Relaxed crystal structures

Ga7Te10 (R32), relaxed in r2SCAN+rVV10:
{"group": "R32", "cell": {"a": 14.389, "c": 17.885}, "sites": [["Ga", "6c", 0, 0, 0.069], ["Ga", "18f", 0.8071, 0.9213, 0.2691], ["Ga", "18f", 0.0791, 0.75, 0.0822], ["Te", "6c", 0, 0, 0.332], ["Te", "18f", 0.1331, 0.7682, 0.938], ["Te", "18f", 0.138, 0.9468, 0.1279], ["Te", "9d", 0.4128, 0, 0], ["Te", "9e", 0.8283, 0, 0.5]]}

AgGa3Te5 (R3), relaxed in r2SCAN+rVV10:
{"group": "R3", "cell": {"a": 14.428, "c": 17.768}, "sites": [["Ag", "3a", 0, 0, 0.035], ["Ag", "9b", 0.2604, -0.0163, 0.4649], ["Ga", "9b", 0.8066, 0.9201, 0.2094], ["Ga", "9b", 0.925, 0.8123, 0.6839], ["Ga", "9b", 0.0807, 0.744, 0.0269], ["Ga", "9b", 0.7536, 0.0802, 0.8648], ["Te", "3a", 0, 0, 0.2725], ["Te", "3a", 0, 0, 0.6149], ["Te", "9b", 0.1332, 0.7652, 0.8818], ["Te", "9b", 0.7673, 0.1314, 0.01], ["Te", "9b", 0.1496, 0.9416, 0.0705], ["Te", "9b", 0.9454, 0.1285, 0.824], ["Te", "9b", 0.4188, 0.0035, -0.0536], ["Te", "9b", 0.8289, -0.0085, 0.4466]]}

Ga4Te5 (R32), relaxed in r2SCAN+rVV10:
{"group": "R32", "cell": {"a": 14.513, "c": 17.831}, "sites": [["Ga", "3a", 0, 0, 0], ["Ga", "9e", 0.2551, 0, 0.5], ["Ga", "18f", 0.8097, 0.9229, 0.2631], ["Ga", "18f", 0.0774, 0.7505, 0.0813], ["Te", "6c", 0, 0, 0.3293], ["Te", "18f", 0.1333, 0.7664, 0.9372], ["Te", "18f", 0.13, 0.9431, 0.1223], ["Te", "9d", 0.4171, 0, 0], ["Te", "9e", 0.8276, 0, 0.5]]}

Ag3Cd3Ga11Te20 (R3), relaxed in r2SCAN+rVV10:
{"group": "R3", "cell": {"a": 14.501, "c": 18.325}, "sites": [["Ag", "9b", 0.194, 1.0099, 0.525], ["Cd", "9b", 0.7543, 0.0881, 0.8924], ["Ga", "3a", 0, 0, 0.0389], ["Ga", "3a", 0, 0, 0.9008], ["Ga", "9b", 0.8082, 0.926, 0.2382], ["Ga", "9b", 0.925, 0.8107, 0.7113], ["Ga", "9b", 0.0752, 0.7461, 0.0495], ["Te", "3a", 0, 0, 0.2965], ["Te", "3a", 0, 0, 0.645], ["Te", "9b", 0.138, 0.7709, 0.9121], ["Te", "9b", 0.7665, 0.1335, 0.0439], ["Te", "9b", 0.1346, 0.9406, 0.0999], ["Te", "9b", 0.9605, 0.1462, 0.8432], ["Te", "9b", 0.4186, 0.0008, -0.0258], ["Te", "9b", 0.8346, 0.9976, 0.4594]]}

Ag7Cd3Ga9Te20 (R3), relaxed in r2SCAN+rVV10:
{"group": "R3", "cell": {"a": 14.747, "c": 18.548}, "sites": [["Ag", "9b", 0.2028, 0.0109, 0.527], ["Ag", "9b", 0.372, 1.0088, 0.4481], ["Ag", "3a", 0, 0, 0.8771], ["Cd", "9b", 0.745, 0.0826, 0.9049], ["Ga", "9b", 0.811, 0.9296, 0.2496], ["Ga", "9b", 0.9268, 0.8118, 0.7236], ["Ga", "9b", 0.0793, 0.7446, 0.0662], ["Te", "3a", 0, 0, 0.3091], ["Te", "3a", 0, 0, 0.66], ["Te", "9b", 0.1381, 0.7704, 0.9291], ["Te", "9b", 0.7616, 0.1288, 0.0548], ["Te", "9b", 0.1128, 0.9273, 0.1117], ["Te", "9b", 0.9491, 0.1509, 0.8532], ["Te", "9b", 0.4279, 0.0049, 0.9822], ["Te", "9b", 0.836, 0.9963, 0.4744]]}

Ag3Cd3GaTe6 (R3), relaxed in r2SCAN+rVV10:
{"group": "R3", "cell": {"a": 8.207, "c": 20.198}, "sites": [["Ag", "9b", 0.2277, 0.1296, 0.135], ["Cd", "9b", 0.6814, 0.6983, 0.3274], ["Ga", "3a", 0, 0, 0.4896], ["Te", "3a", 0, 0, 0.6186], ["Te", "9b", 0.6553, 0.818, 0.4574], ["Te", "3a", 0, 0, 0.0063], ["Te", "3a", 0, 0, 0.2591]]}

Ag3Cd5Ga9Te20 (R3), relaxed in r2SCAN+rVV10:
{"group": "R3", "cell": {"a": 14.632, "c": 18.565}, "sites": [["Ag", "9b", 0.1942, 0.0155, 0.525], ["Cd", "9b", 0.7507, 0.0909, 0.8929], ["Cd", "3a", 0, 0, 0.0944], ["Cd", "3a", 0, 0, 0.8615], ["Ga", "9b", 0.7996, 0.9189, 0.2359], ["Ga", "9b", 0.919, 0.8059, 0.7141], ["Ga", "9b", 0.0767, 0.7401, 0.0493], ["Te", "3a", 0, 0, 0.2834], ["Te", "3a", 0, 0, 0.6533], ["Te", "9b", 0.1339, 0.7645, 0.9119], ["Te", "9b", 0.7603, 0.1304, 0.0443], ["Te", "9b", 0.1495, 0.9344, 0.1006], ["Te", "9b", 0.9575, 0.1618, 0.8426], ["Te", "9b", 0.418, 0.0033, 0.9733], ["Te", "9b", 0.837, 0.9937, 0.4581]]}

Ag2CdGa12Te20 (R3), relaxed in r2SCAN+rVV10:
{"group": "R3", "cell": {"a": 14.536, "c": 17.907}, "sites": [["Ag", "3a", 0, 0, 0.0856], ["Ag", "3a", 0, 0, 0.9153], ["Cd", "3a", 0, 0, 0.5481], ["Ga", "9b", 0.8012, 0.9124, 0.2598], ["Ga", "9b", 0.9069, 0.7908, 0.7456], ["Ga", "9b", 0.088, 0.7557, 0.0789], ["Ga", "9b", 0.752, 0.0828, 0.924], ["Te", "3a", 0, 0, 0.319], ["Te", "3a", 0, 0, 0.7031], ["Te", "9b", 0.1286, 0.7591, 0.9335], ["Te", "9b", 0.7568, 0.1254, 0.0684], ["Te", "9b", 0.1527, 0.9483, 0.1209], ["Te", "9b", 0.9474, 0.1509, 0.8839], ["Te", "9b", 0.4279, 0.0222, -0.019], ["Te", "9b", 0.8065, -0.0347, 0.4857]]}

Ag5Cd4Ga9Te20 (R3), relaxed in r2SCAN+rVV10:
{"group": "R3", "cell": {"a": 14.676, "c": 18.725}, "sites": [["Ag", "9b", 0.2016, 0.0064, 0.527], ["Ag", "3a", 0, 0, 0.084], ["Ag", "3a", 0, 0, 0.4138], ["Cd", "9b", 0.7625, 0.083, 0.9057], ["Cd", "3a", 0, 0, 0.8671], ["Ga", "9b", 0.7951, 0.9169, 0.2343], ["Ga", "9b", 0.9206, 0.806, 0.7158], ["Ga", "9b", 0.079, 0.7419, 0.0559], ["Te", "3a", 0, 0, 0.272], ["Te", "3a", 0, 0, 0.6565], ["Te", "9b", 0.1384, 0.7655, 0.9203], ["Te", "9b", 0.7604, 0.1286, 0.0527], ["Te", "9b", 0.1463, 0.9343, 0.1017], ["Te", "9b", 0.9601, 0.1626, 0.8433], ["Te", "9b", 0.4186, 0.0002, 0.9785], ["Te", "9b", 0.8276, 0.9983, 0.4778]]}

Ag7Cd3Ga9Te20 (R3), relaxed in r2SCAN+rVV10:
{"group": "R3", "cell": {"a": 14.8, "c": 18.151}, "sites": [["Ag", "9b", 0.1861, 0.035, 0.545], ["Ag", "9b", 0.3375, 0.0011, 0.4616], ["Ag", "3a", 0, 0, 0.7959], ["Cd", "9b", 0.9132, 0.798, 0.7108], ["Ga", "9b", 0.8118, 0.9252, 0.2325], ["Ga", "9b", 0.7554, 0.083, 0.8932], ["Ga", "9b", 0.0718, 0.7461, 0.0517], ["Te", "3a", 0, 0, 0.2948], ["Te", "3a", 0, 0, 0.633], ["Te", "9b", 0.1242, 0.7596, 0.9091], ["Te", "9b", 0.7702, 0.1336, 0.0346], ["Te", "9b", 0.126, 0.9354, 0.0937], ["Te", "9b", 0.9498, 0.1435, 0.8603], ["Te", "9b", 0.4004, -0.0197, 0.9704], ["Te", "9b", 0.8165, 0.984, 0.465]]}

Ag3Cd3Ga4Te10 (R32), relaxed in r2SCAN+rVV10:
{"group": "R32", "cell": {"a": 14.902, "c": 18.665}, "sites": [["Ag", "18f", 0.1684, 0.0206, 0.5754], ["Cd", "18f", 0.7992, 0.9152, 0.2647], ["Ga", "6c", 0, 0, 0.066], ["Ga", "18f", 0.0686, 0.7574, 0.0748], ["Te", "6c", 0, 0, 0.3356], ["Te", "18f", 0.1325, 0.7716, 0.9407], ["Te", "18f", 0.1342, 0.9467, 0.1204], ["Te", "9d", 0.3944, 0, 0], ["Te", "9e", 0.8073, 0, 0.5]]}

AgCdGa6Te10 (C2), relaxed in r2SCAN+rVV10:
{"group": "C2", "cell": {"a": 14.964, "b": 14.497, "c": 10.147, "beta": 88.46}, "sites": [["Ag", "4c", 0.3879, 0.8876, 0.2583], ["Cd", "4c", 0.6299, 0.0168, 0.0812], ["Ga", "4c", 0.0684, 0.9857, 0.9307], ["Ga", "4c", 0.7617, 0.8496, 0.355], ["Ga", "4c", 0.7958, 0.1292, 0.38], ["Ga", "4c", 0.9549, 0.1995, 0.6732], ["Ga", "4c", 0.24, 0.0876, 0.2405], ["Ga", "4c", 0.0469, 0.7095, 0.8476], ["Te", "4c", 0.6708, 0.0043, 0.3518], ["Te", "4c", 0.8194, 0.2527, 0.8298], ["Te", "4c", 0.1172, 0.0488, 0.4278], ["Te", "4c", 0.8769, 0.7113, 0.9222], ["Te", "4c", 0.0919, 0.1554, 0.8245], ["Te", "4c", 0.2158, 0.9579, 0.0661], ["Te", "4c", 0.0686, 0.8704, 0.7236], ["Te", "2a", 0, 0.3964, 0], ["Te", "4c", 0.2329, 0.7971, 0.3978], ["Te", "2b", 0, 0.3252, 0.5], ["Te", "4c", 0.4025, 0.0841, 0.3231]]}

Ag3Cd3Ga11Te20 (P1), relaxed in r2SCAN+rVV10:
{"group": "P1", "cell": {"a": 31.127, "b": 6.235, "c": 7.367, "alpha": 65.06, "beta": 65.8, "gamma": 90.25}, "sites": [["Cd", "1a", 0, 0, 0], ["Cd", "1a", 0.1965, 0.0015, 0.0081], ["Cd", "1a", 0.3906, 0.0022, 0.0299], ["Ag", "1a", 0.5959, -0.0032, 0.0257], ["Ag", "1a", 0.5469, 0.2535, 0.5189], ["Ag", "1a", 0.7615, 0.2389, 0.5087], ["Ga", "1a", 0.7888, -0.0632, 0.819], ["Ga", "1a", 0.0978, 0.5001, 0.0086], ["Ga", "1a", 0.2938, 0.4997, 0.0176], ["Ga", "1a", 0.4937, 0.4899, 0.0276], ["Ga", "1a", 0.6989, 0.5038, 0.0306], ["Ga", "1a", 0.9014, 0.5103, -0.0091], ["Ga", "1a", 0.0503, 0.7521, 0.5036], ["Ga", "1a", 0.2451, 0.7496, 0.5149], ["Ga", "1a", 0.4408, 0.7441, 0.5222], ["Ga", "1a", 0.6489, 0.7546, 0.5308], ["Ga", "1a", 0.8606, 0.7854, 0.4726], ["Te", "1a", 0.023, 0.1352, 0.2789], ["Te", "1a", 0.2188, 0.1358, 0.2882], ["Te", "1a", 0.4163, 0.1382, 0.2987], ["Te", "1a", 0.6264, 0.1271, 0.274], ["Te", "1a", 0.8322, 0.1228, 0.2088], ["Te", "1a", 0.1209, 0.5881, 0.2812], ["Te", "1a", 0.3158, 0.5858, 0.2939], ["Te", "1a", 0.5152, 0.6298, 0.2744], ["Te", "1a", 0.7211, 0.6192, 0.2934], ["Te", "1a", 0.9242, 0.581, 0.2727], ["Te", "1a", 0.0824, 0.8868, 0.7292], ["Te", "1a", 0.2785, 0.8849, 0.7365], ["Te", "1a", 0.4697, 0.8593, 0.7675], ["Te", "1a", 0.6747, 0.875, 0.776], ["Te", "1a", 0.8881, 0.9086, 0.7175], ["Te", "1a", 0.1696, 0.3927, 0.7339], ["Te", "1a", 0.3652, 0.3874, 0.7447], ["Te", "1a", 0.571, 0.3993, 0.7756], ["Te", "1a", 0.7798, 0.429, 0.7718], ["Te", "1a", 0.9746, 0.3979, 0.7229]]}
